Relaxed crystal structures

K3AlF6 (Fm-3m), relaxed in r2SCAN:
{"group": "Fm-3m", "cell": {"a": 8.547}, "sites": [["K", "4a", 0, 0, 0], ["K", "8c", 0.25, 0.25, 0.25], ["Al", "4b", 0.5, 0.5, 0.5], ["F", "24e", 0.2885, 0, 0]]}

Cs2KAlF6 (Fm-3m), relaxed in r2SCAN:
{"group": "Fm-3m", "cell": {"a": 8.867}, "sites": [["K", "4a", 0, 0, 0], ["Cs", "8c", 0.25, 0.25, 0.25], ["Al", "4b", 0.5, 0.5, 0.5], ["F", "24e", 0.2941, 0, 0]]}

K2LiAlF6 (Fm-3m), relaxed in r2SCAN:
{"group": "Fm-3m", "cell": {"a": 7.816}, "sites": [["Li", "4a", 0, 0, 0], ["K", "8c", 0.25, 0.25, 0.25], ["Al", "4b", 0.5, 0.5, 0.5], ["F", "24e", 0.2671, 0, 0]]}

Cs2LiAlF6 (Fm-3m), relaxed in r2SCAN:
{"group": "Fm-3m", "cell": {"a": 8.485}, "sites": [["Li", "4a", 0, 0, 0], ["Cs", "8c", 0.25, 0.25, 0.25], ["Al", "4b", 0.5, 0.5, 0.5], ["F", "24e", 0.2827, 0, 0]]}

Cs3AlF6 (Fm-3m), relaxed in r2SCAN:
{"group": "Fm-3m", "cell": {"a": 9.265}, "sites": [["Cs", "4a", 0, 0, 0], ["Cs", "8c", 0.25, 0.25, 0.25], ["Al", "4b", 0.5, 0.5, 0.5], ["F", "24e", 0.3036, 0, 0]]}

Cs2TlAlF6 (Fm-3m), relaxed in r2SCAN:
{"group": "Fm-3m", "cell": {"a": 9.043}, "sites": [["Tl", "4a", 0, 0, 0], ["Cs", "8c", 0.25, 0.25, 0.25], ["Al", "4b", 0.5, 0.5, 0.5], ["F", "24e", 0.2985, 0, 0]]}

KTl2AlF6 (Fm-3m), relaxed in r2SCAN:
{"group": "Fm-3m", "cell": {"a": 8.656}, "sites": [["K", "4a", 0, 0, 0], ["Tl", "8c", 0.25, 0.25, 0.25], ["Al", "4b", 0.5, 0.5, 0.5], ["F", "24e", 0.2905, 0, 0]]}
